Relaxed structures: Zn0.375Cd0.625Se/Hg0.5Zn0.1875Cd0.3125Se on InP(001)

Each layer is strained to the substrate's lattice, and an alloy is one quasirandom cell.

Bulk Hg0.5Zn0.1875Cd0.3125Se, strained in its (001) plane (5 Cd, 8 Hg, 16 Se and 3 Zn atoms), relaxed in r2SCAN+rVV10:
32
Lattice="8.3226 0 0 0 8.3226 0 0 0 12.5666" pbc="T T T"
Cd 4.196 4.246 0.749
Hg 8.282 4.255 0.744
Hg 4.201 8.229 0.737
Hg 8.285 8.231 0.739
Se 2.089 4.172 2.31
Se 2.081 8.316 2.322
Se 6.228 4.297 2.436
Se 6.244 8.192 2.447
Hg 2.083 2.086 3.94
Hg 6.241 2.084 3.919
Zn 6.237 6.239 3.924
Hg 2.083 6.241 3.956
Se 4.293 6.243 5.41
Se 8.192 6.227 5.398
Se 0.001 2.091 5.582
Se 4.162 2.084 5.592
Cd 4.183 4.231 7.107
Cd 8.305 4.23 7.115
Cd 4.18 8.258 7.101
Hg 8.3 8.252 7.116
Se 2.084 4.301 8.703
Se 6.242 4.27 8.744
Se 2.096 8.192 8.721
Se 6.22 8.206 8.763
Hg 2.091 2.089 10.188
Cd 6.241 2.081 10.193
Zn 2.085 6.24 10.204
Zn 6.231 6.231 10.204
Se 8.317 6.242 11.534
Se 4.162 6.22 11.555
Se 4.188 2.094 11.815
Se 8.308 2.082 11.796

A superlattice of the two layers (21 Cd, 14 Hg, 48 Se and 13 Zn atoms), relaxed in r2SCAN:
96
Lattice="8.3226 0 0 0 8.3226 0 0 0 36.8844" pbc="T T T"
Cd 4.179 0.054 0.795
Zn 8.294 0.062 0.757
Cd 4.184 4.133 0.8
Cd 8.298 4.139 0.772
Se 1.952 0.117 2.218
Se 6.366 0.136 2.269
Se 2.074 4.061 2.362
Se 6.249 4.051 2.415
Cd 2.033 6.298 3.742
Zn 2.042 2.046 3.76
Zn 6.289 2.048 3.808
Cd 6.294 6.3 3.763
Se 4.155 1.955 5.078
Se 0.017 2.081 5.214
Se 4.157 6.345 5.267
Se 0.01 6.24 5.399
Zn 0.013 0.04 6.631
Zn 4.163 0.036 6.615
Zn 0.019 4.118 6.645
Cd 4.169 4.097 6.637
Se 6.248 0.02 7.949
Se 2.089 0.018 7.957
Se 1.973 4.164 8.1
Se 6.373 4.163 8.091
Cd 2.03 2.038 9.627
Cd 6.307 2.039 9.626
Cd 2.036 6.306 9.641
Cd 6.303 6.306 9.636
Se 4.167 2.079 11.129
Se 4.169 6.248 11.188
Se 0.009 1.95 11.294
Se 0.009 6.382 11.347
Cd 0.013 4.141 12.748
Zn 0.022 0.037 12.817
Cd 4.162 0.035 12.766
Cd 4.155 4.131 12.751
Se 6.348 0.107 14.248
Se 1.994 0.111 14.277
Se 6.244 4.051 14.338
Se 2.085 4.047 14.367
Zn 6.267 2.053 15.746
Cd 6.258 6.267 15.746
Zn 2.06 2.054 15.795
Cd 2.066 6.267 15.775
Se 4.185 2.055 17.097
Se 8.302 2.068 17.142
Se 4.173 6.239 17.323
Se 8.311 6.239 17.356
Cd 4.196 4.078 18.809
Hg 4.204 0.062 18.863
Hg 8.278 0.062 18.889
Hg 8.274 4.085 18.886
Se 2.086 0.058 20.446
Se 2.107 4.087 20.407
Se 6.2 4.23 20.54
Se 6.232 8.232 20.577
Hg 2.074 6.224 21.971
Zn 6.22 6.218 21.984
Hg 2.083 2.087 22.138
Hg 6.236 2.081 22.097
Se 4.271 6.231 23.474
Se 8.191 6.213 23.455
Se 8.315 2.079 23.741
Se 4.164 2.074 23.756
Cd 4.177 4.253 25.21
Cd 8.301 4.251 25.217
Cd 4.171 8.215 25.204
Hg 8.296 8.203 25.221
Se 2.081 4.294 26.803
Se 6.237 4.26 26.841
Se 2.093 8.183 26.828
Se 6.211 8.201 26.865
Hg 2.098 2.085 28.296
Cd 6.232 2.076 28.309
Zn 2.09 6.227 28.298
Zn 6.222 6.22 28.284
Se 4.163 6.192 29.645
Se 8.312 6.233 29.597
Se 4.185 2.109 29.946
Se 8.307 2.089 29.902
Hg 8.287 4.277 31.395
Hg 4.194 8.205 31.376
Hg 8.287 8.21 31.367
Cd 4.193 4.26 31.464
Se 2.065 4.245 32.998
Se 2.073 8.25 32.953
Se 6.258 4.36 33.117
Se 6.248 8.148 33.075
Hg 6.268 2.077 34.446
Hg 2.037 2.067 34.477
Hg 2.037 6.272 34.724
Zn 6.265 6.277 34.662
Se 4.158 2.097 36.054
Se 4.293 6.251 36.117
Se 8.31 1.991 36.157
Se 8.179 6.363 36.221
